Relaxed point defects in HgPbLi2Te4 (I-42m)

Each is one defect in a periodic cell, named by the atoms that it adds and removes. Nearby atoms may have rearranged, and its site needn't be the most stable one. Unless it was free, the lattice is the bulk crystal's, which may come from another functional.

One interstitial Cu atom (CuHg6Li12Pb6Te24), relaxed in r2SCAN+rVV10 with the lattice free:
49
Lattice="6.4837 6.5195 0 6.4757 -6.5116 0.0001 -9.7134 9.7673 -18.8044" pbc="T T T"
Hg -3.206 3.313 -18.758
Hg -3.263 9.708 -18.758
Pb -6.546 6.684 -18.657
Li 0.007 9.77 -18.714
Pb -6.399 12.849 -18.657
Te -1.683 4.802 -16.953
Te -4.787 8.219 -16.953
Te 1.596 8.246 -16.975
Te -1.582 11.295 -16.975
Li -3.235 6.511 -15.577
Li 3.245 6.515 -15.592
Cu 0.007 9.77 -15.618
Li 0.003 3.255 -15.535
Te -1.505 8.194 -14.288
Te 1.519 11.347 -14.288
Te 1.593 4.943 -14.193
Te 4.897 8.086 -14.193
Hg 6.468 6.461 -12.478
Hg 0.022 6.569 -12.478
Pb -3.212 9.779 -12.547
Pb 3.227 9.762 -12.547
Te 1.63 1.598 -10.859
Te -1.624 4.912 -10.859
Te 4.866 4.87 -10.779
Te 1.624 8.16 -10.779
Li 3.241 -0.001 -9.389
Li 0.003 3.255 -9.442
Li 3.245 6.515 -9.365
Li 6.483 3.259 -9.331
Te -1.616 1.644 -7.96
Te 1.622 4.866 -7.96
Te 1.652 -1.639 -7.937
Te 4.83 1.637 -7.937
Pb 0.019 0.012 -6.25
Pb 6.464 -0.014 -6.25
Hg -3.219 3.241 -6.241
Hg 3.225 3.269 -6.241
Te 8.104 1.635 -4.555
Te 4.862 4.883 -4.555
Te 4.851 -1.658 -4.523
Te 1.631 1.656 -4.523
Li 3.245 6.515 -3.166
Li 6.479 -3.257 -3.055
Li 3.241 -0.001 -3.12
Li 6.483 3.259 -3.131
Te 4.954 1.549 -1.691
Te 8.012 4.969 -1.691
Te 8.19 -1.668 -1.577
Te 11.251 1.675 -1.577
